Relaxed structures from a DFT study of the asymmetric 40.5° grain boundary (5 -14 3)/(-5 -13 6) (Σ23) in CsCl-type ScAl

They can include metastable forms and reference structures, such as a clean host or a free molecule. Learned potentials proposed many of the starting structures, and made any amorphous part.

A form of the boundary (142 Al and 142 Sc atoms), relaxed in r2SCAN:
284
Lattice="11.1782 0 0 1.0162 15.4114 -0.0074 1.6945 3.3564 32.3308" pbc="T T T"
Sc 0 0 0
Al 5.589 0 0
Sc 7.066 9.783 0.218
Al 1.51 9.847 0.278
Al 7.619 4.329 0.466
Al 3.562 14.042 0.553
Sc 9.129 14.146 0.613
Sc 1.944 4.336 0.659
Sc 4.063 8.553 0.871
Al 9.703 8.662 0.854
Al 4.533 3.103 1.137
Al 11.713 12.758 1.141
Sc 10.133 3.116 1.234
Sc 6.116 12.812 1.313
Sc 1.017 7.263 1.602
Al 6.611 7.279 1.657
Al 1.496 1.753 1.788
Al 8.707 11.528 1.804
Sc 7.098 1.831 1.855
Sc 3.047 11.572 2.069
Sc 9.186 6.09 2.172
Sc 4.03 0.469 2.347
Al 3.603 6.038 2.258
Al 9.621 0.506 2.358
Al 5.549 10.24 2.745
Sc 11.221 10.31 2.739
Sc 6.075 4.7 3.04
Sc 2.036 14.533 2.986
Al 7.574 14.651 3.089
Al 11.503 4.768 3.247
Sc 8.23 9.13 3.334
Al 2.589 9.026 3.4
Sc 10.166 13.336 3.474
Sc 3.041 3.541 3.65
Al 8.766 3.65 3.757
Al 4.601 13.371 3.777
Sc 5.061 7.7 4.057
Al 10.737 7.742 4.059
Sc 11.185 2.048 4.199
Al 5.513 2.043 4.281
Sc 7.146 12.015 4.37
Al 7.699 6.565 4.591
Al 1.393 12.167 4.602
Sc 2.036 6.462 4.747
Al 2.629 0.845 4.795
Sc 8.153 0.933 4.901
Al 9.873 11.109 5.185
Sc 4.099 10.921 5.288
Al 11.68 14.795 5.389
Al 4.523 5.359 5.734
Al 6.552 9.486 5.692
Sc 6.181 14.815 5.678
Sc 9.988 5.51 5.868
Sc 1.17 9.642 5.919
Al 1.232 3.844 5.995
Sc 7.005 3.95 6.034
Al 8.877 13.69 5.991
Sc 3.1 13.85 6.244
Sc 9.23 8.587 6.332
Al 3.646 8.02 6.542
Sc 3.955 2.624 6.616
Al 9.602 2.704 6.609
Sc 6.651 6.928 7.178
Sc 0.871 1.219 7.336
Al 6.566 1.46 7.349
Al 11.824 7.239 7.309
Sc 7.923 11.358 7.423
Sc 11.195 12.626 7.489
Al 10.356 15.415 7.548
Al 2.625 11.521 7.877
Al 5.24 12.78 7.93
Sc 2.615 5.317 8
Al 4.789 15.508 8.139
Sc 5.186 9.904 8.204
Al 10.674 9.854 8.446
Al 8.138 4.772 8.533
Al 9.565 6.984 8.611
Sc 7.9 14.316 8.643
Sc 10.948 4.214 8.726
Al 4.504 7.236 8.926
Sc 5.293 4.329 8.972
Al 2.917 2.488 9.195
Sc 2.238 8.894 9.196
Sc 8.679 2.044 9.258
Sc 2.543 14.119 9.3
Sc 8.065 9.151 9.644
Al 9.331 11.875 9.928
Sc 5.658 1.384 10.125
Al 12.011 6.499 10.053
Al 6.68 6.641 10.093
Al 11.435 1.544 10.239
Al 3.763 11.532 10.312
Sc 10.812 14.433 10.329
Al 5.449 14.168 10.449
Sc 6.541 11.501 10.597
Sc 12.041 11.295 10.785
Al 10.62 8.663 10.925
Al 7.24 3.791 10.957
Al 3.473 6.169 10.982
Sc 1.668 3.963 11.121
Sc 9.187 6.033 11.171
Sc 4.84 8.916 11.261
Sc 3.711 16.205 11.676
Sc 8.01 13.721 11.813
Al 9.125 16.308 11.785
Al 4.422 3.269 11.934
Al 2.218 13.536 11.987
Sc 9.938 3.193 12.191
Sc 1.831 8.162 12.384
Al 7.426 8.189 12.383
Sc 5.892 5.694 12.615
Al 11.493 5.769 12.714
Sc 8.957 10.655 12.655
Al 3.117 10.75 12.827
Al 6.323 15.786 12.934
Al 10.708 13.012 13
Sc 4.894 13.069 12.995
Sc 11.836 15.708 13.058
Al 1.319 2.613 13.555
Sc 6.899 2.794 13.594
Sc 2.936 5.118 13.797
Al 8.538 5.233 13.929
Al 4.264 7.714 13.933
Sc 9.943 7.847 13.873
Al 11.618 10.293 13.858
Sc 5.88 10.154 14.058
Al 7.462 12.546 14.425
Sc 8.884 15.126 14.421
Al 3.258 15.211 14.37
Sc 1.907 12.632 14.627
Sc 3.919 2.221 14.727
Al 9.427 2.12 14.893
Al 1.331 7.158 15.055
Sc 11.039 4.542 15.201
Sc 6.892 7.223 15.202
Al 5.456 4.673 15.304
Al 8.421 9.664 15.492
Sc 2.822 9.639 15.563
Sc 10.062 12.06 15.666
Sc 5.856 14.667 15.715
Al 4.489 12.09 15.836
Al 11.393 14.696 15.806
Sc 1.863 17.082 16.159
Al 7.453 17.082 16.159
Al 2.496 4.056 16.527
Al 9.4 6.662 16.496
Sc 8.033 4.085 16.617
Sc 3.827 6.692 16.667
Al 5.468 9.089 16.84
Sc 11.067 9.114 16.769
Al 8.433 14.079 17.029
Sc 6.997 11.529 17.131
Sc 2.85 14.21 17.131
Al 12.558 11.594 17.277
Al 4.462 16.633 17.439
Sc 9.97 16.531 17.605
Sc 11.982 6.12 17.706
Sc 5.005 3.626 17.911
Al 6.427 6.206 17.908
Al 10.631 3.541 17.962
Sc 8.009 8.598 18.275
Al 9.625 11.038 18.399
Al 5.351 13.519 18.404
Al 2.271 8.459 18.475
Sc 3.946 10.905 18.46
Sc 10.953 13.634 18.535
Sc 6.99 15.959 18.738
Al 12.57 16.14 18.777
Sc 2.053 3.045 19.275
Al 3.181 5.74 19.332
Sc 8.995 5.683 19.338
Al 7.566 2.967 19.398
Al 10.772 8.002 19.506
Al 2.396 12.983 19.619
Sc 4.932 8.098 19.678
Sc 7.997 13.058 19.718
Al 6.463 10.563 19.95
Sc 12.058 10.59 19.949
Sc 3.951 15.559 20.142
Al 11.671 5.216 20.346
Al 9.467 15.483 20.399
Al 4.764 2.445 20.548
Sc 5.879 5.031 20.519
Sc 10.178 2.547 20.657
Sc 9.049 9.836 21.072
Sc 4.702 12.719 21.161
Sc 12.221 14.789 21.211
Al 3.269 10.089 21.407
Al 10.416 12.584 21.35
Al 6.649 14.961 21.375
Sc 1.848 7.457 21.547
Sc 7.348 7.251 21.736
Al 8.44 4.584 21.883
Sc 3.077 4.319 22.003
Al 10.126 7.22 22.02
Al 2.454 17.209 22.093
Al 7.209 12.111 22.239
Sc 8.231 17.368 22.207
Al 1.878 12.253 22.279
Al 4.558 6.877 22.404
Sc 5.824 9.601 22.688
Sc 11.346 4.633 23.032
Sc 11.651 9.858 23.136
Al 10.972 16.264 23.137
Sc 5.21 16.708 23.074
Al 9.385 11.516 23.406
Sc 8.596 14.423 23.36
Sc 2.941 14.538 23.607
Sc 5.989 4.436 23.689
Al 4.324 11.768 23.721
Al 5.751 13.98 23.799
Al 3.215 8.898 23.886
Sc 8.703 8.848 24.129
Al 9.1 3.244 24.194
Sc 11.274 13.435 24.332
Al 8.649 5.972 24.402
Al 11.264 7.231 24.456
Al 3.533 3.337 24.785
Sc 2.694 6.126 24.843
Sc 5.966 7.394 24.91
Al 2.065 11.513 25.023
Al 7.323 17.292 24.983
Sc 13.018 17.533 24.997
Sc 7.238 11.825 25.154
Al 4.287 16.048 25.724
Sc 9.934 16.128 25.717
Al 10.243 10.732 25.79
Sc 4.659 10.165 26.001
Sc 10.789 4.902 26.088
Al 5.012 5.062 26.342
Sc 6.884 14.803 26.298
Al 12.657 14.908 26.338
Sc 12.719 9.111 26.413
Sc 3.901 13.242 26.464
Al 7.337 9.266 26.641
Al 9.366 13.394 26.598
Sc 7.708 3.938 26.654
Al 2.209 3.957 26.944
Sc 9.79 7.831 27.045
Al 4.016 7.643 27.147
Sc 5.736 17.819 27.431
Al 11.26 17.907 27.537
Sc 11.853 12.291 27.586
Al 12.496 6.585 27.731
Al 6.19 12.187 27.741
Sc 6.743 6.738 27.962
Sc 2.704 16.704 28.133
Al 8.376 16.71 28.052
Al 3.152 11.01 28.274
Sc 8.828 11.052 28.275
Al 9.288 5.381 28.555
Al 5.123 15.102 28.575
Sc 10.848 15.211 28.683
Sc 3.723 5.416 28.859
Al 11.3 9.726 28.932
Sc 5.659 9.622 28.998
Al 2.386 13.984 29.085
Al 6.315 4.101 29.243
Sc 11.853 4.219 29.346
Sc 7.814 14.052 29.293
Sc 2.668 8.442 29.593
Al 8.34 8.513 29.587
Al 4.268 18.246 29.975
Sc 9.859 18.283 29.985
Al 10.286 12.714 30.074
Sc 4.703 12.662 30.16
Sc 10.842 7.18 30.263
Al 5.182 7.225 30.528
Sc 6.791 16.921 30.477
Al 12.393 17 30.544
Al 7.278 11.473 30.676
Sc 12.872 11.489 30.731
Sc 7.773 5.94 31.019
Sc 3.755 15.636 31.098
Al 2.176 5.994 31.192
Al 9.356 15.649 31.195
Al 4.186 10.09 31.479
Sc 9.826 10.199 31.461
Sc 4.76 4.606 31.72
Sc 11.945 14.416 31.674
Al 10.327 4.71 31.78
Al 6.27 14.424 31.866
Al 12.379 8.906 32.055
Sc 6.823 8.969 32.114

A form of the boundary (144 Al and 144 Sc atoms), relaxed in r2SCAN:
288
Lattice="11.1782 0 0.002 1.0162 15.4114 -0.0154 1.6735 2.6104 32.7164" pbc="T T T"
Sc 0 0 0
Al 5.589 0 0
Sc 7.112 9.82 0.141
Al 1.51 9.846 0.212
Al 7.591 4.304 0.531
Al 3.585 14.021 0.532
Sc 9.175 14.12 0.545
Sc 1.975 4.331 0.693
Sc 4.066 8.585 0.832
Al 9.685 8.659 0.825
Al 11.719 12.734 1.148
Al 4.556 3.043 1.254
Sc 10.142 3.099 1.266
Sc 6.15 12.799 1.265
Sc 0.984 7.278 1.599
Al 6.55 7.37 1.659
Al 8.744 11.523 1.814
Al 1.509 1.746 1.896
Sc 7.126 1.802 1.885
Sc 3.083 11.527 1.985
Sc 9.125 6.124 2.177
Al 3.555 6.177 2.335
Sc 4.047 0.377 2.405
Al 9.64 0.445 2.405
Al 5.6 10.211 2.661
Sc 11.252 10.251 2.66
Sc 6.035 4.835 3.047
Sc 2.09 14.49 2.951
Al 7.689 14.574 2.995
Al 11.471 4.863 3.248
Sc 8.213 9.098 3.334
Al 2.584 8.965 3.363
Sc 10.213 13.285 3.552
Sc 2.995 3.647 3.661
Al 8.66 3.726 3.745
Al 4.636 13.202 3.756
Al 10.69 7.71 4.065
Al 5.459 2.232 4.162
Sc 11.044 2.18 4.205
Sc 5.093 7.732 4.223
Sc 7.18 11.985 4.348
Al 1.527 12.037 4.478
Al 2.445 1.001 4.739
Al 7.759 6.555 4.684
Sc 8.1 0.947 4.923
Sc 1.99 6.506 4.852
Al 9.887 10.915 5.056
Sc 4.113 10.691 5.182
Al 11.753 14.95 5.301
Sc 6.173 15.052 5.401
Al 4.461 5.325 5.817
Al 6.701 9.533 5.832
Al 1.268 3.833 6.031
Sc 10.035 5.462 5.961
Sc 1.143 9.553 5.98
Al 8.715 13.686 6.048
Sc 6.939 3.892 6.065
Sc 3.201 13.933 6.091
Sc 9.328 8.46 6.462
Sc 3.93 2.541 6.644
Al 9.507 2.67 6.743
Al 3.577 7.893 6.75
Sc 11.319 12.645 7.037
Sc 6.667 6.844 7.291
Sc 5.63 12.626 7.338
Sc 0.81 1.259 7.36
Al 6.566 1.431 7.525
Al 11.926 7.146 7.549
Sc 8.431 11.192 7.473
Al 10.366 15.353 7.49
Al 3.003 11.404 7.673
Al 5.071 15.374 8.009
Sc 2.643 5.082 8.151
Sc 5.313 9.644 8.311
Al 8.155 4.571 8.581
Sc 10.958 4.069 8.815
Al 9.551 6.853 8.815
Al 10.757 9.649 8.76
Sc 8.128 14.241 8.788
Sc 5.323 4.093 9.116
Al 4.497 7.012 9.083
Sc 2.742 14.209 9.214
Al 2.987 2.018 9.346
Sc 8.773 1.826 9.427
Sc 2.31 8.854 9.47
Al 1.216 11.769 9.459
Al 6.847 11.736 9.668
Sc 8.084 9.108 9.975
Al 0.935 6.263 10.217
Al 6.754 6.47 10.214
Al 9.59 11.683 10.19
Sc 10.943 14.219 10.246
Al 11.558 1.278 10.317
Al 5.486 13.919 10.308
Sc 5.721 1.072 10.364
Sc 3.977 11.388 10.494
Al 7.258 3.499 11.111
Al 3.522 5.791 11.108
Sc 1.721 3.639 11.216
Al 10.558 8.193 11.221
Sc 9.218 5.629 11.28
Sc 4.864 8.382 11.57
Sc 11.956 10.578 11.802
Al 2.107 13.249 11.86
Sc 7.88 13.312 11.864
Sc 3.773 15.865 11.928
Al 9.201 15.861 11.907
Al 6.445 10.735 11.971
Al 4.456 2.988 12.121
Sc 9.974 2.807 12.353
Al 7.53 7.845 12.65
Sc 1.875 7.723 12.714
Sc 5.943 5.416 12.77
Al 11.485 5.34 12.863
Sc 9.086 10.29 12.964
Al 10.565 12.871 12.964
Al 3.368 10.316 13.112
Sc 4.823 12.903 13.177
Al 6.389 15.422 13.178
Sc 11.901 15.39 13.223
Al 1.328 2.332 13.746
Sc 6.932 2.399 13.727
Sc 2.937 4.787 13.971
Al 8.56 4.808 14.053
Sc 9.983 7.369 14.138
Al 4.334 7.279 14.307
Al 11.571 9.735 14.427
Sc 5.915 9.681 14.471
Al 7.385 12.172 14.521
Sc 1.813 12.317 14.565
Sc 8.885 14.75 14.626
Al 3.257 14.884 14.619
Sc 3.928 1.852 14.929
Al 9.451 1.772 15.079
Sc 11.041 4.233 15.44
Al 5.462 4.298 15.43
Al 1.375 6.769 15.455
Sc 6.998 6.812 15.471
Al 8.53 9.365 15.647
Sc 2.861 9.28 15.707
Sc 10.023 11.824 15.747
Al 4.384 11.742 15.86
Sc 5.869 14.271 15.956
Al 11.419 14.349 15.995
Sc 1.856 16.7 16.344
Al 7.445 16.7 16.344
Al 2.455 3.64 16.723
Sc 8.005 3.718 16.763
Al 9.49 6.247 16.858
Sc 3.851 6.164 16.972
Sc 11.013 8.709 17.011
Al 5.343 8.623 17.071
Sc 6.876 11.177 17.248
Al 12.499 11.22 17.264
Al 8.412 13.69 17.289
Sc 2.833 13.756 17.279
Al 4.422 16.216 17.64
Sc 9.946 16.137 17.79
Al 10.617 3.105 18.1
Sc 4.989 3.239 18.093
Sc 12.061 5.672 18.154
Al 6.489 5.817 18.197
Sc 7.958 8.308 18.247
Al 2.302 8.253 18.292
Al 9.54 10.709 18.412
Sc 3.891 10.62 18.581
Al 5.314 13.18 18.665
Sc 10.937 13.201 18.748
Sc 6.942 15.589 18.992
Al 12.546 15.657 18.973
Sc 1.973 2.599 19.496
Al 7.485 2.566 19.541
Sc 9.051 5.085 19.542
Al 10.506 7.673 19.606
Al 3.308 5.118 19.754
Sc 4.788 7.699 19.755
Al 2.389 12.648 19.855
Sc 7.931 12.573 19.948
Sc 11.999 10.266 20.005
Al 6.344 10.143 20.069
Sc 3.9 15.182 20.366
Al 9.418 15.001 20.597
Al 7.429 7.253 20.748
Al 4.672 2.128 20.812
Sc 10.101 2.124 20.79
Sc 5.993 4.677 20.855
Al 11.767 4.739 20.858
Sc 1.918 7.41 20.917
Sc 9.01 9.606 21.149
Sc 4.656 12.36 21.438
Al 3.316 9.796 21.498
Sc 12.153 14.349 21.503
Al 10.352 12.197 21.611
Al 6.615 14.49 21.607
Sc 9.897 6.601 22.225
Al 8.388 4.07 22.411
Al 2.315 16.71 22.402
Sc 8.153 16.916 22.355
Sc 2.931 3.77 22.472
Al 4.284 6.306 22.529
Al 7.12 11.518 22.504
Al 12.939 11.726 22.501
Sc 5.79 8.88 22.743
Al 7.026 6.252 23.05
Sc 11.564 9.135 23.249
Al 1.48 6.219 23.257
Sc 5.101 16.162 23.292
Al 10.886 15.971 23.373
Sc 11.132 3.779 23.505
Al 9.377 10.977 23.636
Sc 8.551 13.895 23.603
Sc 5.746 3.747 23.931
Al 4.323 11.136 23.903
Sc 2.916 13.92 23.904
Al 3.117 8.34 23.959
Al 5.719 13.417 24.138
Sc 8.561 8.345 24.408
Sc 11.231 12.906 24.567
Al 8.803 2.615 24.71
Al 10.871 6.585 25.046
Al 3.508 2.635 25.228
Sc 5.443 6.797 25.245
Al 1.947 10.842 25.169
Al 7.308 16.557 25.194
Sc 8.244 5.363 25.381
Sc 7.207 11.145 25.428
Sc 13.063 16.729 25.358
Sc 2.555 5.343 25.682
Al 10.297 10.096 25.969
Al 4.366 15.319 25.976
Sc 9.944 15.447 26.075
Sc 4.546 9.528 26.256
Sc 10.673 4.055 26.628
Al 5.159 4.303 26.671
Sc 12.731 8.435 26.739
Sc 6.935 14.097 26.654
Al 12.606 14.156 26.688
Sc 3.839 12.526 26.758
Al 7.173 8.455 26.886
Al 9.413 12.663 26.902
Sc 7.701 2.937 27.318
Al 2.121 3.039 27.417
Sc 9.761 7.298 27.537
Al 3.987 7.074 27.662
Sc 5.774 17.042 27.795
Sc 11.884 11.483 27.866
Al 6.115 11.434 28.035
Al 11.429 16.988 27.98
Al 12.347 5.952 28.241
Sc 6.694 6.003 28.371
Sc 8.781 10.256 28.495
Sc 2.829 15.809 28.514
Al 8.415 15.757 28.557
Al 3.184 10.279 28.653
Al 9.237 4.787 28.963
Al 5.214 14.263 28.974
Sc 10.879 14.342 29.058
Sc 3.66 4.703 29.167
Sc 5.661 8.89 29.385
Al 11.289 9.023 29.355
Al 2.403 13.126 29.471
Al 6.185 3.415 29.724
Sc 7.839 13.154 29.672
Sc 11.784 3.498 29.767
Sc 2.622 7.738 30.059
Al 8.273 7.778 30.058
Al 4.233 17.543 30.314
Sc 9.827 17.611 30.314
Al 10.319 11.812 30.384
Sc 4.749 11.865 30.541
Sc 10.791 6.462 30.733
Sc 6.747 16.187 30.833
Al 12.365 16.242 30.822
Al 5.13 6.465 30.905
Al 7.324 10.618 31.06
Sc 12.89 10.711 31.12
Sc 7.723 5.19 31.454
Sc 3.732 14.89 31.452
Al 9.318 14.946 31.465
Al 2.155 5.255 31.57
Al 4.189 9.33 31.894
Sc 9.808 9.404 31.887
Sc 11.899 13.657 32.026
Sc 4.699 3.868 32.174
Al 10.289 3.967 32.186
Al 6.283 13.684 32.188
Al 12.364 8.143 32.507
Sc 6.762 8.168 32.578

A form of the boundary (142 Al and 142 Sc atoms), relaxed in r2SCAN:
284
Lattice="11.1782 0 -0.0014 1.0162 15.4114 -0.0036 1.7066 3.3445 32.3364" pbc="T T T"
Sc 0 0 0
Al 5.589 0 0
Sc 7.065 9.784 0.217
Al 1.511 9.847 0.279
Al 7.622 4.329 0.465
Al 3.558 14.04 0.554
Sc 9.132 14.147 0.612
Sc 1.945 4.334 0.654
Sc 4.064 8.552 0.872
Al 9.702 8.663 0.854
Al 4.533 3.101 1.137
Al 11.716 12.76 1.142
Sc 10.135 3.116 1.233
Sc 6.115 12.812 1.313
Sc 1.016 7.263 1.6
Al 6.613 7.281 1.657
Al 1.493 1.753 1.792
Al 8.704 11.529 1.806
Sc 7.098 1.83 1.851
Sc 3.048 11.572 2.072
Sc 9.189 6.09 2.172
Sc 4.027 0.467 2.345
Al 3.599 6.036 2.257
Al 9.624 0.508 2.357
Al 5.55 10.238 2.746
Sc 11.221 10.312 2.738
Sc 6.074 4.702 3.035
Sc 2.036 14.534 2.989
Al 7.571 14.651 3.087
Al 11.507 4.765 3.244
Sc 8.231 9.132 3.334
Al 2.588 9.026 3.4
Sc 10.166 13.338 3.472
Sc 3.043 3.54 3.65
Al 8.764 3.649 3.751
Al 4.602 13.373 3.781
Sc 5.06 7.698 4.055
Al 10.738 7.744 4.058
Sc 11.182 2.048 4.206
Al 5.512 2.042 4.273
Sc 7.145 12.015 4.373
Al 7.701 6.566 4.588
Al 1.392 12.168 4.604
Sc 2.035 6.462 4.746
Al 2.628 0.846 4.797
Sc 8.152 0.932 4.895
Al 9.874 11.11 5.185
Sc 4.098 10.921 5.289
Al 11.68 14.793 5.392
Al 4.52 5.356 5.733
Al 6.55 9.483 5.692
Sc 6.183 14.818 5.682
Sc 9.99 5.507 5.862
Sc 1.171 9.641 5.921
Al 1.238 3.844 5.994
Sc 7.001 3.949 6.024
Al 8.879 13.688 5.99
Sc 3.1 13.851 6.249
Sc 9.231 8.587 6.332
Al 3.649 8.018 6.542
Sc 3.96 2.617 6.617
Al 9.59 2.704 6.618
Sc 6.656 6.922 7.175
Sc 0.864 1.221 7.342
Al 11.824 7.236 7.309
Al 6.581 1.467 7.356
Sc 7.92 11.357 7.421
Sc 11.195 12.627 7.491
Al 10.347 15.417 7.543
Al 2.625 11.518 7.882
Al 5.239 12.78 7.937
Sc 2.617 5.314 8.003
Al 4.792 15.505 8.144
Sc 5.188 9.902 8.205
Al 10.676 9.852 8.446
Al 8.143 4.757 8.524
Al 9.563 6.976 8.608
Sc 7.899 14.311 8.643
Sc 10.951 4.21 8.722
Al 4.511 7.233 8.924
Sc 5.301 4.323 8.966
Al 2.925 2.481 9.203
Sc 2.241 8.887 9.195
Sc 8.697 2.035 9.278
Sc 2.55 14.118 9.307
Sc 8.066 9.148 9.64
Al 9.332 11.873 9.926
Sc 5.665 1.379 10.129
Al 12.012 6.495 10.053
Al 6.687 6.634 10.09
Al 11.451 1.538 10.247
Al 3.767 11.53 10.316
Sc 10.816 14.432 10.331
Al 5.453 14.166 10.453
Sc 6.545 11.5 10.598
Sc 12.043 11.294 10.783
Al 10.62 8.66 10.925
Al 7.243 3.789 10.958
Al 3.477 6.164 10.979
Sc 1.67 3.961 11.123
Sc 9.192 6.025 11.169
Sc 4.842 8.91 11.26
Sc 3.721 16.204 11.689
Sc 8.017 13.715 11.818
Al 9.128 16.303 11.797
Al 4.429 3.27 11.93
Al 2.22 13.534 11.991
Sc 9.941 3.19 12.199
Sc 1.833 8.159 12.383
Al 7.432 8.188 12.378
Sc 5.896 5.695 12.613
Al 11.496 5.766 12.715
Sc 8.963 10.653 12.656
Al 3.12 10.746 12.829
Al 6.335 15.783 12.94
Al 10.715 13.011 13.004
Sc 4.898 13.066 12.998
Sc 11.84 15.707 13.061
Al 1.323 2.613 13.559
Sc 6.904 2.795 13.598
Sc 2.942 5.116 13.797
Al 8.54 5.233 13.929
Al 4.265 7.713 13.934
Sc 9.946 7.846 13.874
Al 11.623 10.291 13.86
Sc 5.885 10.152 14.056
Al 7.465 12.542 14.432
Sc 8.889 15.123 14.429
Al 3.262 15.208 14.377
Sc 1.913 12.628 14.631
Sc 3.925 2.22 14.728
Al 9.43 2.116 14.898
Al 1.335 7.158 15.055
Sc 11.04 4.542 15.202
Sc 6.894 7.224 15.199
Al 5.46 4.675 15.303
Al 8.424 9.663 15.495
Sc 2.826 9.638 15.567
Sc 10.068 12.058 15.669
Sc 5.86 14.666 15.719
Al 4.496 12.086 15.84
Al 11.399 14.694 15.811
Al 7.457 17.08 16.165
Sc 13.046 17.08 16.164
Al 2.498 4.055 16.526
Al 9.401 6.662 16.498
Sc 8.037 4.083 16.618
Sc 3.829 6.691 16.668
Al 5.473 9.086 16.842
Sc 11.071 9.111 16.771
Al 8.437 14.073 17.035
Sc 7.003 11.525 17.138
Sc 2.857 14.207 17.135
Al 12.562 11.591 17.282
Al 4.467 16.632 17.439
Sc 9.972 16.528 17.609
Sc 11.984 6.12 17.706
Sc 5.008 3.626 17.908
Al 6.431 6.206 17.905
Al 10.635 3.541 17.96
Sc 8.012 8.597 18.281
Al 9.632 11.036 18.403
Al 5.357 13.515 18.408
Al 2.274 8.458 18.478
Sc 3.951 10.903 18.464
Sc 10.955 13.633 18.54
Sc 6.993 15.953 18.74
Al 12.574 16.135 18.779
Sc 2.057 3.042 19.276
Al 3.182 5.737 19.333
Sc 8.999 5.682 19.339
Al 7.562 2.966 19.398
Al 10.777 8.002 19.509
Al 2.401 12.982 19.622
Sc 4.934 8.096 19.681
Sc 8.001 13.054 19.725
Al 6.465 10.561 19.96
Sc 12.064 10.589 19.954
Sc 3.956 15.559 20.139
Al 11.677 5.214 20.346
Al 9.468 15.478 20.407
Al 4.769 2.446 20.541
Sc 5.88 5.033 20.519
Sc 10.176 2.545 20.649
Sc 9.055 9.838 21.077
Sc 4.705 12.723 21.168
Sc 12.227 14.788 21.215
Al 3.277 10.088 21.412
Al 10.42 12.584 21.359
Al 6.654 14.96 21.38
Sc 1.854 7.454 21.554
Sc 7.352 7.249 21.739
Al 8.444 4.582 21.884
Sc 3.081 4.316 22.006
Al 10.13 7.219 22.021
Al 2.446 17.21 22.09
Al 7.21 12.115 22.248
Sc 8.232 17.369 22.208
Al 1.885 12.254 22.284
Al 4.565 6.875 22.411
Sc 5.831 9.601 22.697
Sc 11.347 4.63 23.031
Sc 11.656 9.861 23.142
Al 10.972 16.267 23.134
Sc 5.2 16.713 23.059
Al 9.386 11.516 23.413
Sc 8.596 14.425 23.371
Sc 2.946 14.539 23.616
Sc 5.998 4.438 23.694
Al 4.334 11.773 23.729
Al 5.754 13.992 23.813
Al 3.221 8.897 23.891
Sc 8.709 8.847 24.132
Al 9.105 3.244 24.193
Sc 11.28 13.434 24.335
Al 8.658 5.969 24.4
Al 11.272 7.23 24.456
Al 3.55 3.332 24.794
Sc 2.702 6.122 24.847
Sc 5.977 7.392 24.916
Al 2.073 11.513 25.029
Al 7.316 17.282 24.982
Sc 13.033 17.527 24.995
Sc 7.241 11.826 25.162
Al 4.307 16.045 25.719
Sc 9.937 16.131 25.72
Al 10.248 10.731 25.796
Sc 4.666 10.161 26.005
Sc 10.797 4.898 26.089
Al 5.018 5.061 26.347
Sc 6.896 14.8 26.313
Al 12.659 14.905 26.343
Sc 12.726 9.107 26.416
Sc 3.907 13.242 26.475
Al 7.347 9.266 26.646
Al 9.377 13.392 26.604
Sc 7.714 3.931 26.656
Al 2.217 3.955 26.946
Sc 9.799 7.828 27.048
Al 4.023 7.638 27.152
Sc 5.745 17.816 27.442
Al 11.269 17.903 27.541
Sc 11.862 12.286 27.591
Al 12.505 6.581 27.734
Al 6.196 12.182 27.75
Sc 6.752 6.733 27.964
Sc 2.715 16.701 28.131
Al 8.385 16.707 28.064
Al 3.159 11.004 28.28
Sc 8.837 11.051 28.282
Al 9.295 5.376 28.557
Al 5.133 15.099 28.587
Sc 10.854 15.209 28.688
Sc 3.731 5.41 28.865
Al 11.309 9.723 28.937
Sc 5.666 9.617 29.003
Al 2.39 13.984 29.094
Al 6.326 4.098 29.251
Sc 11.861 4.215 29.349
Sc 7.823 14.047 29.302
Sc 2.676 8.436 29.599
Al 8.347 8.51 29.591
Al 4.273 18.241 29.98
Sc 9.87 18.281 29.992
Al 10.298 12.712 30.081
Sc 4.708 12.658 30.166
Sc 10.849 7.177 30.265
Al 5.193 7.219 30.532
Sc 6.799 16.919 30.486
Al 12.404 16.996 30.546
Al 7.284 11.468 30.681
Sc 12.881 11.485 30.737
Sc 7.782 5.937 31.025
Sc 3.762 15.633 31.104
Al 2.181 5.988 31.195
Al 9.364 15.648 31.2
Al 4.195 10.086 31.483
Sc 9.833 10.196 31.465
Sc 4.765 4.601 31.725
Sc 11.952 14.415 31.683
Al 10.339 4.708 31.784
Al 6.275 14.419 31.872
Al 12.386 8.901 32.058
Sc 6.831 8.964 32.12
